Relaxed structures from a DFT study of SiMe3(NMe2) adsorbed on β-Si3N4(0001) with 6.0 OH and 6.0 NH per nm²

They can include metastable forms and reference structures, such as a clean host or a free molecule. Learned potentials proposed many of the starting structures, and made any amorphous part.

A slab (C5H51N61O9Si46), relaxed in r2SCAN+rVV10 with the first 60 atoms held:
172
Lattice="13.1581 0 0 -6.5791 11.3953 0 0 0 29" pbc="T T F"
H 10.907 0.976 5
H 6.859 1.361 5
H 1.971 1.461 5
H 4.328 4.775 5
H 0.28 5.159 5
H 8.55 5.26 5
H -2.251 8.573 5
H 6.859 8.957 5
H 1.971 9.058 5
H 4.546 1.866 5.36
H -0.657 2.727 5.36
H 9.268 3.005 5.359
H -2.033 5.664 5.36
H 5.922 6.525 5.36
H 2.689 6.803 5.359
H 4.546 9.463 5.36
H -0.657 10.323 5.36
H -3.89 10.602 5.359
N 8.772 0 6.197
Si 10.487 0.212 6.197
Si 7.731 1.379 6.197
Si 1.52 2.207 6.197
N -0.203 2.392 6.197
N 4.609 2.426 6.197
N 8.752 2.779 6.197
N 2.193 3.798 6.197
Si 3.908 4.011 6.197
Si 1.152 5.177 6.197
Si 8.099 6.006 6.197
N -1.97 6.225 6.197
N 6.376 6.191 6.197
N 2.173 6.577 6.197
N -4.386 7.597 6.197
Si -2.672 7.809 6.197
Si 7.731 8.975 6.197
Si 1.52 9.804 6.197
N -0.203 9.989 6.197
N 4.609 10.023 6.197
N -4.406 10.375 6.197
N 4.386 0 7.649
N 10.985 1.02 7.649
N 1.97 1.372 7.649
N 6.782 1.406 7.649
Si 5.059 1.591 7.649
Si -1.152 2.42 7.649
Si 9.251 3.586 7.649
N -2.193 3.799 7.649
N 4.406 4.818 7.649
N 0.203 5.205 7.649
N 8.549 5.171 7.649
Si -1.52 5.389 7.649
Si 5.427 6.218 7.649
Si 2.672 7.384 7.649
N 4.386 7.597 7.649
N -2.173 8.617 7.649
N 1.97 8.969 7.649
N 6.782 9.003 7.649
Si 5.059 9.188 7.649
Si -1.152 10.017 7.649
Si -3.908 11.183 7.649
Si 10.495 0.199 9.098
Si 7.74 1.384 9.1
Si 1.506 2.207 9.103
N -0.221 2.397 9.099
N 4.613 2.414 9.099
N 8.764 2.788 9.1
N 2.188 3.798 9.118
Si 3.908 4.002 9.096
Si 1.159 5.189 9.099
Si 8.083 6.007 9.099
N -1.97 6.205 9.099
N 6.358 6.197 9.099
N 2.182 6.592 9.099
N -4.386 7.597 9.124
Si -2.665 7.795 9.098
Si 7.743 8.991 9.099
Si 1.506 9.805 9.096
N -0.218 9.989 9.097
N 4.618 10.007 9.101
N -4.391 10.39 9.103
N 2.198 11.392 9.118
N 6.804 1.402 10.548
N 4.377 4.826 10.536
N 0.215 5.231 10.55
N 1.944 8.972 10.548
N 10.999 0.995 10.55
N 1.945 1.377 10.556
Si 5.083 1.595 10.564
Si -1.159 2.407 10.565
Si 9.239 3.598 10.566
N 8.517 5.17 10.552
Si -1.506 5.382 10.562
Si 5.406 6.207 10.557
Si 2.667 7.402 10.56
N -2.159 8.587 10.552
N 6.805 9.027 10.553
Si 5.085 9.187 10.563
Si -1.164 10.003 10.559
Si -3.904 11.207 10.568
N 4.394 0 10.652
N 10.961 3.794 10.665
N 4.386 7.605 10.662
N 4.587 2.49 11.919
Si 10.474 0.22 12.011
Si 7.711 1.353 12.026
Si 1.554 2.216 12.033
N -0.16 2.425 11.967
N 8.753 2.726 11.979
Si 3.888 4.025 12.006
Si 1.147 5.162 12.017
Si 8.108 6.013 12.017
N -2.021 6.234 11.969
N 6.405 6.223 11.964
N 2.176 6.54 11.974
Si -2.688 7.815 12.018
Si 7.739 8.959 12.02
Si 1.537 9.813 12.01
N -0.169 10.014 11.971
N 4.577 10.04 11.974
N -4.39 10.329 11.971
N 2.189 3.809 12.15
N 2.202 11.391 12.149
N 8.772 7.592 12.158
H 9.543 2.615 12.615
H -0.463 3.144 12.624
H -2.495 5.611 12.623
H 2.957 6.425 12.621
H 6.1 6.939 12.623
H 4.099 9.416 12.624
H -3.626 10.255 12.643
H -0.459 10.768 12.598
H 4.829 2.038 12.793
H 11.848 1.417 13.22
H 8.446 4.207 13.18
H 5.274 5.197 13.216
H -0.575 5.765 13.218
H 1.887 8.017 13.198
H -1.305 9.03 13.181
H 6.02 9.561 13.223
H 1.843 0.438 13.267
O 10.936 1.089 13.32
O 6.671 1.299 13.259
O 4.357 4.888 13.315
O 0.161 5.138 13.319
O 8.613 5.159 13.316
O -2.204 8.677 13.317
O 6.753 8.93 13.322
O 2.053 8.97 13.314
O 2.005 1.389 13.36
H 6.98 1.152 14.258
H 4.487 0.271 14.534
H 5.256 3.245 15.202
H 2.209 10.999 15.171
H 9.155 1.936 15.31
C 4.563 0.005 15.592
N 7.318 1.005 15.727
H 7.84 3.049 15.736
H 0.672 10.29 15.659
H -1.723 10.35 15.66
C 1.382 11.089 15.878
H 3.558 0.087 16.013
C 8.288 2.081 15.962
C 5.168 2.93 16.245
Si 5.712 1.169 16.485
H 4.114 3.03 16.515
H 5.733 3.634 16.86
H 1.775 10.942 16.892
H 8.65 2.095 16.998
C 5.821 0.735 18.299
H -0.469 11.088 18.451
H 4.853 0.88 18.784
H 6.546 1.365 18.821

A slab (C5H51N61O9Si46), relaxed in r2SCAN+rVV10 with the first 60 atoms held:
172
Lattice="13.1581 0 0 -6.5791 11.3953 0 0 0 29" pbc="T T F"
H 10.907 0.976 5
H 6.859 1.361 5
H 1.971 1.461 5
H 4.328 4.775 5
H 0.28 5.159 5
H 8.55 5.26 5
H -2.251 8.573 5
H 6.859 8.957 5
H 1.971 9.058 5
H 4.546 1.866 5.36
H -0.657 2.727 5.36
H 9.268 3.005 5.359
H -2.033 5.664 5.36
H 5.922 6.525 5.36
H 2.689 6.803 5.359
H 4.546 9.463 5.36
H -0.657 10.323 5.36
H -3.89 10.602 5.359
N 8.772 0 6.197
Si 10.487 0.212 6.197
Si 7.731 1.379 6.197
Si 1.52 2.207 6.197
N -0.203 2.392 6.197
N 4.609 2.426 6.197
N 8.752 2.779 6.197
N 2.193 3.798 6.197
Si 3.908 4.011 6.197
Si 1.152 5.177 6.197
Si 8.099 6.006 6.197
N -1.97 6.225 6.197
N 6.376 6.191 6.197
N 2.173 6.577 6.197
N -4.386 7.597 6.197
Si -2.672 7.809 6.197
Si 7.731 8.975 6.197
Si 1.52 9.804 6.197
N -0.203 9.989 6.197
N 4.609 10.023 6.197
N -4.406 10.375 6.197
N 4.386 0 7.649
N 10.985 1.02 7.649
N 1.97 1.372 7.649
N 6.782 1.406 7.649
Si 5.059 1.591 7.649
Si -1.152 2.42 7.649
Si 9.251 3.586 7.649
N -2.193 3.799 7.649
N 4.406 4.818 7.649
N 0.203 5.205 7.649
N 8.549 5.171 7.649
Si -1.52 5.389 7.649
Si 5.427 6.218 7.649
Si 2.672 7.384 7.649
N 4.386 7.597 7.649
N -2.173 8.617 7.649
N 1.97 8.969 7.649
N 6.782 9.003 7.649
Si 5.059 9.188 7.649
Si -1.152 10.017 7.649
Si -3.908 11.183 7.649
N 8.772 0 9.124
Si 10.493 0.198 9.099
Si 7.743 1.394 9.099
Si 1.506 2.208 9.097
N -0.218 2.392 9.097
N 4.618 2.41 9.101
N 8.768 2.793 9.102
N 2.198 3.795 9.118
Si 3.916 3.997 9.097
Si 1.161 5.183 9.099
Si 8.085 6.006 9.103
N -1.966 6.213 9.099
N 6.358 6.195 9.099
N 2.185 6.587 9.1
N 8.767 7.596 9.118
Si -2.671 7.8 9.096
Si 7.738 8.988 9.099
Si 1.504 9.805 9.099
N -0.221 9.995 9.1
N 4.61 10.003 9.1
N -4.397 10.39 9.099
N 1.944 1.375 10.549
N 4.421 4.793 10.549
N 0.224 5.201 10.547
N -2.201 8.624 10.537
N 10.999 0.99 10.552
N 6.805 1.43 10.553
Si 5.085 1.59 10.563
Si -1.164 2.406 10.559
Si 9.254 3.61 10.567
N 8.524 5.175 10.556
Si -1.497 5.394 10.563
Si 5.421 6.205 10.564
Si 2.66 7.397 10.565
N 1.938 8.969 10.552
N 6.795 9.03 10.55
Si 5.074 9.181 10.562
Si -1.173 10.005 10.557
Si -3.912 11.2 10.561
N 4.386 0.008 10.663
N -2.186 3.798 10.651
N 4.382 7.593 10.665
N -1.994 6.287 11.918
Si 10.47 0.219 12.018
Si 7.738 1.362 12.019
Si 1.537 2.218 12.011
N -0.169 2.419 11.971
N 4.577 2.444 11.974
N 8.768 2.732 11.971
Si 3.895 4.018 12.009
Si 1.132 5.152 12.023
Si 8.134 6.014 12.033
N 6.42 6.223 11.968
N 2.175 6.525 11.978
Si -2.69 7.822 12.008
Si 7.727 8.96 12.018
Si 1.529 9.812 12.017
N -0.173 10.021 11.964
N 4.559 10.033 11.97
N -4.403 10.339 11.975
N 2.203 3.796 12.145
N -4.39 7.607 12.151
N 2.193 11.391 12.157
H 4.099 1.82 12.624
H 9.532 2.657 12.642
H -0.459 3.171 12.6
H 2.966 6.411 12.611
H 6.117 6.943 12.624
H 4.084 9.41 12.624
H -3.623 10.227 12.623
H -0.48 10.736 12.624
H -1.762 5.829 12.793
H 1.883 0.426 13.207
H 11.851 1.433 13.188
H 6.02 1.964 13.223
H 5.269 5.216 13.218
H 1.87 8.005 13.177
H -1.303 8.989 13.219
H 6.004 9.564 13.218
O 10.951 1.082 13.318
O 6.753 1.333 13.322
O 2.051 1.379 13.318
H 8.422 4.235 13.266
O 4.357 4.889 13.318
O 0.094 5.097 13.259
O -2.22 8.682 13.318
O 6.74 8.936 13.319
O 2.035 8.957 13.315
O 8.587 5.186 13.359
H 0.431 4.997 14.254
H -2.001 3.996 14.628
H 2.403 3.637 15.142
H 2.574 5.981 15.222
H -1.427 7 15.277
H -1.451 2.699 15.699
H 0.938 2.807 15.659
C -1.844 3.717 15.673
N 0.831 4.916 15.713
H 1.186 6.996 15.66
C 1.582 3.663 15.863
C 1.715 6.073 15.896
H 10.331 3.694 16.149
C -1.438 6.678 16.322
Si -0.753 4.962 16.53
H -2.482 6.696 16.646
H 2.001 3.555 16.87
H 2.105 6.143 16.919
H -0.899 7.422 16.911
C -0.538 4.53 18.335
H -0.185 3.505 18.467
H 0.174 5.197 18.826
H -1.489 4.62 18.866

A slab (C5H51N61O9Si46), relaxed in r2SCAN+rVV10 with the first 60 atoms held:
172
Lattice="13.1581 0 0 -6.5791 11.3953 0 0 0 29" pbc="T T F"
H 10.907 0.976 5
H 6.859 1.361 5
H 1.971 1.461 5
H 4.328 4.775 5
H 0.28 5.159 5
H 8.55 5.26 5
H -2.251 8.573 5
H 6.859 8.957 5
H 1.971 9.058 5
H 4.546 1.866 5.36
H -0.657 2.727 5.36
H 9.268 3.005 5.359
H -2.033 5.664 5.36
H 5.922 6.525 5.36
H 2.689 6.803 5.359
H 4.546 9.463 5.36
H -0.657 10.323 5.36
H -3.89 10.602 5.359
N 8.772 0 6.197
Si 10.487 0.212 6.197
Si 7.731 1.379 6.197
Si 1.52 2.207 6.197
N -0.203 2.392 6.197
N 4.609 2.426 6.197
N 8.752 2.779 6.197
N 2.193 3.798 6.197
Si 3.908 4.011 6.197
Si 1.152 5.177 6.197
Si 8.099 6.006 6.197
N -1.97 6.225 6.197
N 6.376 6.191 6.197
N 2.173 6.577 6.197
N -4.386 7.597 6.197
Si -2.672 7.809 6.197
Si 7.731 8.975 6.197
Si 1.52 9.804 6.197
N -0.203 9.989 6.197
N 4.609 10.023 6.197
N -4.406 10.375 6.197
N 4.386 0 7.649
N 10.985 1.02 7.649
N 1.97 1.372 7.649
N 6.782 1.406 7.649
Si 5.059 1.591 7.649
Si -1.152 2.42 7.649
Si 9.251 3.586 7.649
N -2.193 3.799 7.649
N 4.406 4.818 7.649
N 0.203 5.205 7.649
N 8.549 5.171 7.649
Si -1.52 5.389 7.649
Si 5.427 6.218 7.649
Si 2.672 7.384 7.649
N 4.386 7.597 7.649
N -2.173 8.617 7.649
N 1.97 8.969 7.649
N 6.782 9.003 7.649
Si 5.059 9.188 7.649
Si -1.152 10.017 7.649
Si -3.908 11.183 7.649
N 8.772 0 9.124
Si 10.493 0.198 9.099
Si 7.743 1.394 9.099
Si 1.506 2.208 9.097
N -0.218 2.392 9.097
N 4.618 2.41 9.101
N 8.768 2.793 9.102
N 2.198 3.795 9.118
Si 3.916 3.997 9.097
Si 1.161 5.183 9.1
Si 8.085 6.005 9.103
N -1.966 6.213 9.099
N 6.358 6.195 9.099
N 2.185 6.587 9.1
N 8.767 7.596 9.118
Si -2.671 7.8 9.096
Si 7.738 8.987 9.099
Si 1.504 9.805 9.099
N -0.221 9.995 9.099
N 4.609 10.003 9.1
N -4.397 10.39 9.099
N 1.944 1.375 10.548
N 4.421 4.793 10.549
N 0.225 5.201 10.548
N -2.201 8.624 10.536
N 6.795 9.03 10.55
N 10.999 0.99 10.552
N 6.805 1.43 10.553
Si 5.085 1.59 10.563
Si -1.164 2.406 10.559
Si 9.254 3.61 10.568
N 8.524 5.175 10.556
Si -1.497 5.394 10.564
Si 5.421 6.205 10.564
Si 2.66 7.397 10.565
N 1.938 8.969 10.552
Si 5.074 9.18 10.562
Si -1.173 10.005 10.557
Si -3.912 11.2 10.561
N 4.386 0.008 10.663
N -2.186 3.798 10.651
N 4.382 7.593 10.665
N -1.993 6.288 11.918
Si 10.47 0.219 12.018
Si 7.738 1.362 12.019
Si 1.537 2.217 12.011
N -0.169 2.418 11.971
N 4.577 2.444 11.974
N 8.768 2.732 11.971
Si 3.895 4.018 12.01
Si 1.132 5.151 12.024
Si 8.134 6.015 12.033
N 6.419 6.223 11.967
N 2.174 6.525 11.978
Si -2.691 7.823 12.007
Si 7.727 8.96 12.017
Si 1.529 9.812 12.017
N -0.174 10.021 11.964
N 4.558 10.032 11.97
N -4.403 10.338 11.974
N 2.202 3.795 12.146
N -4.39 7.607 12.15
N 2.193 11.391 12.157
H 4.098 1.82 12.624
H 9.533 2.657 12.642
H -0.459 3.171 12.599
H 2.964 6.412 12.614
H 6.117 6.943 12.624
H 4.084 9.41 12.623
H -3.623 10.225 12.622
H -0.479 10.737 12.623
H -1.763 5.83 12.793
H 1.885 0.423 13.203
H 11.852 1.433 13.185
H 6.02 1.964 13.223
H 5.269 5.216 13.219
H 1.868 8.005 13.179
H -1.305 8.993 13.217
H 6.004 9.563 13.218
O 10.953 1.081 13.317
O 6.753 1.333 13.322
O 2.052 1.376 13.316
H 8.423 4.236 13.268
O 4.357 4.889 13.318
O 0.093 5.096 13.259
O -2.221 8.685 13.316
O 6.74 8.936 13.319
O 2.034 8.957 13.315
O 8.586 5.187 13.36
H 0.423 4.977 14.256
H -2.041 4.045 14.589
H 2.322 3.53 15.158
H 2.586 5.873 15.249
H -1.365 7.029 15.237
C -1.917 3.769 15.639
H -1.57 2.735 15.682
H 0.827 2.762 15.69
N 0.799 4.874 15.718
H 1.23 6.939 15.666
C 1.504 3.596 15.88
C 1.722 5.998 15.91
H 10.247 3.794 16.094
C -1.414 6.714 16.282
Si -0.795 4.976 16.51
H -2.464 6.772 16.58
H 1.922 3.486 16.888
H 2.099 6.056 16.94
H -0.862 7.442 16.881
C -0.629 4.544 18.32
H -0.295 3.514 18.462
H -1.592 4.648 18.826
H 0.081 5.2 18.828

A slab (C5H51N61O9Si46), relaxed in r2SCAN+rVV10 with the first 60 atoms held:
172
Lattice="13.1581 0 0 -6.5791 11.3953 0 0 0 29" pbc="T T F"
H 10.907 0.976 5
H 6.859 1.361 5
H 1.971 1.461 5
H 4.328 4.775 5
H 0.28 5.159 5
H 8.55 5.26 5
H -2.251 8.573 5
H 6.859 8.957 5
H 1.971 9.058 5
H 4.546 1.866 5.36
H -0.657 2.727 5.36
H 9.268 3.005 5.359
H -2.033 5.664 5.36
H 5.922 6.525 5.36
H 2.689 6.803 5.359
H 4.546 9.463 5.36
H -0.657 10.323 5.36
H -3.89 10.602 5.359
N 8.772 0 6.197
Si 10.487 0.212 6.197
Si 7.731 1.379 6.197
Si 1.52 2.207 6.197
N -0.203 2.392 6.197
N 4.609 2.426 6.197
N 8.752 2.779 6.197
N 2.193 3.798 6.197
Si 3.908 4.011 6.197
Si 1.152 5.177 6.197
Si 8.099 6.006 6.197
N -1.97 6.225 6.197
N 6.376 6.191 6.197
N 2.173 6.577 6.197
N -4.386 7.597 6.197
Si -2.672 7.809 6.197
Si 7.731 8.975 6.197
Si 1.52 9.804 6.197
N -0.203 9.989 6.197
N 4.609 10.023 6.197
N -4.406 10.375 6.197
N 4.386 0 7.649
N 10.985 1.02 7.649
N 1.97 1.372 7.649
N 6.782 1.406 7.649
Si 5.059 1.591 7.649
Si -1.152 2.42 7.649
Si 9.251 3.586 7.649
N -2.193 3.799 7.649
N 4.406 4.818 7.649
N 0.203 5.205 7.649
N 8.549 5.171 7.649
Si -1.52 5.389 7.649
Si 5.427 6.218 7.649
Si 2.672 7.384 7.649
N 4.386 7.597 7.649
N -2.173 8.617 7.649
N 1.97 8.969 7.649
N 6.782 9.003 7.649
Si 5.059 9.188 7.649
Si -1.152 10.017 7.649
Si -3.908 11.183 7.649
N 8.773 0 9.123
Si 10.494 0.198 9.099
Si 7.74 1.391 9.098
Si 1.51 2.212 9.101
N -0.218 2.397 9.101
N 4.617 2.414 9.097
N 8.769 2.789 9.099
N 2.193 3.804 9.118
Si 3.913 3.999 9.095
Si 1.159 5.191 9.097
Si 8.085 6.006 9.099
N -1.967 6.207 9.098
N 6.359 6.192 9.099
N 2.183 6.592 9.1
N -4.383 7.593 9.118
Si -2.664 7.797 9.102
Si 7.739 8.981 9.097
Si 1.5 9.807 9.099
N -0.224 9.995 9.103
N 4.614 10.005 9.1
N -4.398 10.387 9.101
N 4.415 4.798 10.545
N 0.217 5.23 10.548
N 8.518 5.167 10.55
N 6.791 8.976 10.539
N 11.001 0.992 10.552
N 1.962 1.394 10.552
N 6.801 1.433 10.551
Si 5.078 1.589 10.559
Si -1.157 2.402 10.567
Si 9.249 3.601 10.562
Si -1.506 5.388 10.562
Si 5.415 6.208 10.56
Si 2.66 7.407 10.562
N -2.165 8.593 10.556
N 1.938 8.976 10.552
Si 5.081 9.177 10.559
Si -1.175 10.007 10.568
Si -3.923 11.202 10.567
N 4.383 0.009 10.655
N -2.188 3.795 10.665
N 4.379 7.594 10.662
N -4.448 10.325 11.922
Si 10.476 0.215 12.017
Si 7.735 1.358 12.015
Si 1.552 2.206 12.029
N -0.159 2.417 11.981
N 4.573 2.451 11.97
N 8.767 2.729 11.97
Si 3.886 4.027 12.005
Si 1.148 5.165 12.01
Si 8.112 6.009 12.017
N -2.024 6.242 11.963
N 6.404 6.212 11.975
N 2.173 6.541 11.973
Si -2.697 7.831 12.03
Si 7.73 8.953 12.01
Si 1.531 9.817 12.019
N -0.171 10.023 11.97
N 4.569 10.034 11.965
N 2.189 3.811 12.148
N 8.764 7.587 12.147
N 8.776 0 12.155
H 4.063 1.82 12.591
H 9.543 2.63 12.624
H -0.459 3.157 12.617
H -2.496 5.62 12.62
H 2.95 6.44 12.625
H 6.116 6.949 12.619
H 4.111 9.41 12.629
H -0.489 10.719 12.644
H -4.152 10.739 12.8
H 11.867 1.41 13.182
H 6.005 1.952 13.202
H 8.448 4.216 13.22
H 5.262 5.235 13.194
H -0.583 5.757 13.205
H 1.864 8.03 13.226
H 6.042 9.577 13.246
O 10.958 1.083 13.315
O 2.122 1.336 13.265
O 6.75 1.336 13.318
O 4.353 4.9 13.309
O 0.159 5.135 13.314
O 8.625 5.167 13.319
O 6.755 8.923 13.324
H -1.304 8.969 13.273
O 2.047 8.98 13.323
O -2.206 8.627 13.36
H 2.233 1.712 14.233
H 4.345 0.1 14.275
H 5.063 3.201 14.957
H 1.14 3.749 15.343
C -2.305 11.294 15.346
H 2.869 4.069 15.453
H -3.054 10.51 15.478
H 0.288 1.513 15.62
N 2.322 2.053 15.744
H -1.343 10.882 15.662
C 2.054 3.49 15.884
H 6.175 2.344 16.025
C 5.172 2.772 15.955
H 1.371 0.199 16.085
C 1.175 1.265 16.212
Si 3.905 1.454 16.303
H 5.106 3.597 16.667
H 1.922 3.784 16.934
H 0.946 1.458 17.267
C 3.836 1.091 18.134
H 3.15 0.273 18.366
H 4.825 0.801 18.498
H 3.522 1.967 18.706

A slab (C5H51N61O9Si46), relaxed in r2SCAN+rVV10 with the first 60 atoms held:
172
Lattice="13.1581 0 0 -6.5791 11.3953 0 0 0 29" pbc="T T F"
H 10.907 0.976 5
H 6.859 1.361 5
H 1.971 1.461 5
H 4.328 4.775 5
H 0.28 5.159 5
H 8.55 5.26 5
H -2.251 8.573 5
H 6.859 8.957 5
H 1.971 9.058 5
H 4.546 1.866 5.36
H -0.657 2.727 5.36
H 9.268 3.005 5.359
H -2.033 5.664 5.36
H 5.922 6.525 5.36
H 2.689 6.803 5.359
H 4.546 9.463 5.36
H -0.657 10.323 5.36
H -3.89 10.602 5.359
N 8.772 0 6.197
Si 10.487 0.212 6.197
Si 7.731 1.379 6.197
Si 1.52 2.207 6.197
N -0.203 2.392 6.197
N 4.609 2.426 6.197
N 8.752 2.779 6.197
N 2.193 3.798 6.197
Si 3.908 4.011 6.197
Si 1.152 5.177 6.197
Si 8.099 6.006 6.197
N -1.97 6.225 6.197
N 6.376 6.191 6.197
N 2.173 6.577 6.197
N -4.386 7.597 6.197
Si -2.672 7.809 6.197
Si 7.731 8.975 6.197
Si 1.52 9.804 6.197
N -0.203 9.989 6.197
N 4.609 10.023 6.197
N -4.406 10.375 6.197
N 4.386 0 7.649
N 10.985 1.02 7.649
N 1.97 1.372 7.649
N 6.782 1.406 7.649
Si 5.059 1.591 7.649
Si -1.152 2.42 7.649
Si 9.251 3.586 7.649
N -2.193 3.799 7.649
N 4.406 4.818 7.649
N 0.203 5.205 7.649
N 8.549 5.171 7.649
Si -1.52 5.389 7.649
Si 5.427 6.218 7.649
Si 2.672 7.384 7.649
N 4.386 7.597 7.649
N -2.173 8.617 7.649
N 1.97 8.969 7.649
N 6.782 9.003 7.649
Si 5.059 9.188 7.649
Si -1.152 10.017 7.649
Si -3.908 11.183 7.649
N 8.772 0 9.119
Si 10.492 0.2 9.1
Si 7.74 1.391 9.098
Si 1.503 2.209 9.098
N -0.223 2.397 9.103
N 4.615 2.409 9.1
N 8.766 2.792 9.102
N 2.192 3.798 9.12
Si 3.913 3.996 9.098
Si 1.16 5.189 9.098
Si 8.084 6.007 9.098
N -1.966 6.206 9.101
N 6.358 6.195 9.099
N 2.186 6.589 9.098
N -4.386 7.597 9.119
Si -2.665 7.795 9.098
Si 7.74 8.988 9.097
Si 1.505 9.807 9.098
N -0.221 9.994 9.1
N 4.613 10.007 9.099
N -4.391 10.387 9.099
N 1.945 1.377 10.545
N 4.415 4.792 10.55
N 0.22 5.226 10.548
N -2.162 8.591 10.549
N 1.942 8.972 10.548
N 6.799 9.028 10.548
N 10.995 0.994 10.553
N 6.801 1.427 10.55
Si 5.081 1.588 10.564
Si -1.163 2.404 10.573
Si 9.243 3.604 10.568
N 8.521 5.175 10.551
Si -1.501 5.383 10.565
Si 5.411 6.204 10.561
Si 2.665 7.402 10.561
Si 5.078 9.183 10.561
Si -1.163 10.002 10.564
Si -3.912 11.204 10.56
N 4.388 0.001 10.663
N 10.965 3.797 10.668
N 4.385 7.597 10.657
Si 10.472 0.217 12.017
Si 7.734 1.358 12.018
Si 1.538 2.215 12.016
N -0.162 2.409 11.974
N 4.572 2.445 11.97
N 8.754 2.735 11.973
Si 3.892 4.02 12.018
Si 1.152 5.155 12.015
Si 8.108 6.021 12.012
N -2.015 6.242 11.971
N 6.406 6.222 11.967
N 2.183 6.528 11.965
Si -2.691 7.819 12.015
Si 7.73 8.959 12.014
Si 1.537 9.812 12.016
N -0.167 10.013 11.971
N 4.568 10.036 11.968
N -4.396 10.33 11.967
N -4.389 7.601 12.136
N 2.194 11.393 12.141
N 2.194 3.796 12.151
H 4.102 1.823 12.629
H -2.483 5.622 12.633
H 2.952 6.438 12.628
H 6.1 6.934 12.63
H 4.103 9.415 12.63
H -3.62 10.225 12.621
H -0.472 10.726 12.634
H 9.506 2.669 12.659
H -0.481 3.062 12.69
H 1.907 0.412 13.19
H -0.571 5.769 13.205
H 1.869 8.032 13.247
H 6.024 9.562 13.245
O 10.91 1.058 13.341
O 6.753 1.313 13.322
O 2.09 1.363 13.294
H 6.027 1.955 13.253
H 8.445 4.268 13.313
O 4.348 4.888 13.323
O 0.168 5.145 13.313
H 5.265 5.199 13.251
O 8.625 5.219 13.332
O -2.238 8.687 13.32
O 6.752 8.924 13.32
H -1.319 8.992 13.257
O 2.062 8.981 13.319
H 11.831 1.354 13.36
H 10.665 3.833 14.369
H 0.465 0.707 15.287
H 10.027 2.482 15.313
H 2.048 2.517 15.438
C 10.389 3.509 15.378
H -0.287 5.779 15.648
H 9.568 4.145 15.717
H 11.962 0.947 15.849
N 0 2.68 15.85
H 1.508 4.145 15.843
C -0.158 1.243 16.013
C 1.379 3.09 16.084
Si -1.285 3.666 16.503
C -0.727 5.444 16.588
H -1.581 6.088 16.812
H 0.138 0.892 17.015
H 1.701 2.929 17.127
H 0.013 5.595 17.377
H 11.006 2.077 18.225
C -1.773 3.102 18.223
H 10.601 3.742 18.635
H -0.923 3.142 18.909
